Relaxed crystal structures

IrF3 (R-3c), relaxed in r2SCAN+rVV10:
{"group": "R-3c", "cell": {"a": 4.894, "c": 13.626}, "sites": [["Ir", "6b", 0, 0, 0], ["F", "18e", 0.6762, 0, 0.25]]}

IrF3 (C2/m), relaxed in r2SCAN+rVV10:
{"group": "C2/m", "cell": {"a": 5.395, "b": 9.335, "c": 4.594, "beta": 113.08}, "sites": [["Ir", "4g", 0, 0.1665, 0], ["F", "4i", 0.2299, 0, 0.2341], ["F", "8j", 0.2518, 0.3264, 0.2337]]}

PtIrCl8 (C222), relaxed in r2SCAN+rVV10:
{"group": "C222", "cell": {"a": 13.868, "b": 10.03, "c": 6.814}, "sites": [["Ir", "4e", 0.1256, 0, 0], ["Pt", "4k", 0.25, 0.25, 0.2509], ["Cl", "4i", 0, 0, 0.2305], ["Cl", "8l", 0.1301, 0.234, 0.0009], ["Cl", "8l", 0.245, 0.0164, 0.2427], ["Cl", "8l", 0.1313, 0.2543, 0.4854], ["Cl", "4j", 0, 0.5, 0.1465]]}

PtIrCl7F (C2), relaxed in r2SCAN+rVV10:
{"group": "C2", "cell": {"a": 13.918, "b": 10.003, "c": 6.67, "beta": 88.31}, "sites": [["Ir", "4c", 0.1251, 0, 0.0089], ["Pt", "4c", 0.2405, 0.2592, 0.2502], ["Cl", "4c", -0.0071, -0.0094, 0.2351], ["Cl", "4c", 0.1229, 0.2348, 0.0105], ["Cl", "4c", 0.1379, 0.7665, 1.0095], ["Cl", "4c", 0.2365, 0.0252, 0.2637], ["Cl", "4c", 0.747, 0.9924, 0.2279], ["Cl", "4c", 0.1245, 0.2697, 0.4991], ["F", "4c", 0.3398, 0.2686, 0.4477], ["Cl", "4c", -0.0069, 0.507, 0.1493]]}

PtIrBrCl7 (C222), relaxed in r2SCAN+rVV10:
{"group": "C222", "cell": {"a": 13.988, "b": 10.065, "c": 6.808}, "sites": [["Ir", "4e", 0.1251, 0, 0], ["Pt", "4k", 0.25, 0.25, 0.2502], ["Cl", "4i", 0, 0, 0.2303], ["Cl", "8l", 0.1307, 0.2332, 1.0004], ["Cl", "8l", 0.2435, 0.017, 0.2426], ["Cl", "8l", 0.1326, 0.2543, 0.4859], ["Br", "4j", 0, 0.5, 0.1687]]}

PtIrCl8 (C222), no spin, relaxed in r2SCAN+rVV10:
{"group": "C222", "cell": {"a": 13.938, "b": 10.036, "c": 6.805}, "sites": [["Ir", "4e", 0.1257, 0, 0], ["Pt", "4k", 0.25, 0.25, 0.2512], ["Cl", "4i", 0, 0, 0.2292], ["Cl", "8l", 0.1293, 0.2347, 0.0025], ["Cl", "8l", 0.247, 0.0163, 0.2398], ["Cl", "8l", 0.1353, 0.2409, 0.4906], ["Cl", "4j", 0, 0.5, 0.3542]]}

PtIrCl8 (C2/m), relaxed in r2SCAN+rVV10:
{"group": "C2/m", "cell": {"a": 12.024, "b": 14.078, "c": 5.852, "beta": 107.86}, "sites": [["Ir", "4g", 0, 0.125, 0], ["Pt", "4e", 0.25, 0.25, 0], ["Cl", "4i", 0.1075, 0, 0.2332], ["Cl", "8j", 0.1181, 0.2466, 0.2248], ["Cl", "8j", 0.8672, 0.1287, 0.2225], ["Cl", "8j", 0.3621, 0.1394, 0.2684], ["Cl", "4i", 0.5646, 0, 0.1541]]}

PtIrCl7F (C2), no spin, relaxed in r2SCAN+rVV10:
{"group": "C2", "cell": {"a": 10.035, "b": 13.867, "c": 6.684, "beta": 91.35}, "sites": [["Ir", "2a", 0, 0.1256, 0], ["Ir", "2a", 0, 0.8745, 0], ["Pt", "4c", 0.2536, 0.2497, 0.2502], ["Cl", "4c", 0.0007, -0.0001, 0.2353], ["Cl", "4c", 0.2335, 0.1296, 0.0068], ["Cl", "4c", 0.7659, 0.8692, -0.0053], ["Cl", "4c", 0.0196, 0.2464, 0.2458], ["Cl", "4c", 0.986, 0.7549, 0.2454], ["Cl", "4c", 0.2589, 0.1353, 0.4969], ["F", "4c", 0.2599, 0.3512, 0.4497], ["Cl", "4c", 0.5036, 0.0012, 0.1492]]}

CoIrCl6 (C2/c), relaxed in r2SCAN+rVV10:
{"group": "C2/c", "cell": {"a": 6.839, "b": 20.303, "c": 5.796, "beta": 123.71}, "sites": [["Ir", "4e", 0, 0.7066, 0.25], ["Co", "4e", 0, 0.5396, 0.25], ["Cl", "8f", 0.7742, 0.6204, 0.2518], ["Cl", "8f", 0.2505, 0.7114, 0.7357], ["Cl", "8f", 0.2213, 0.536, 0.7153]]}

CoIrCl6 (F222), relaxed in r2SCAN+rVV10:
{"group": "F222", "cell": {"a": 13.639, "b": 9.543, "c": 13.426}, "sites": [["Ir", "8e", 0.1276, 0, 0], ["Co", "8h", 0.25, 0.25, 0.1279], ["Cl", "8g", 0, 0, 0.118], ["Cl", "16k", 0.1323, 0.2446, 0.0098], ["Cl", "16k", 0.2489, 0.0137, 0.1223], ["Cl", "8j", 0.1382, 0.25, 0.25]]}
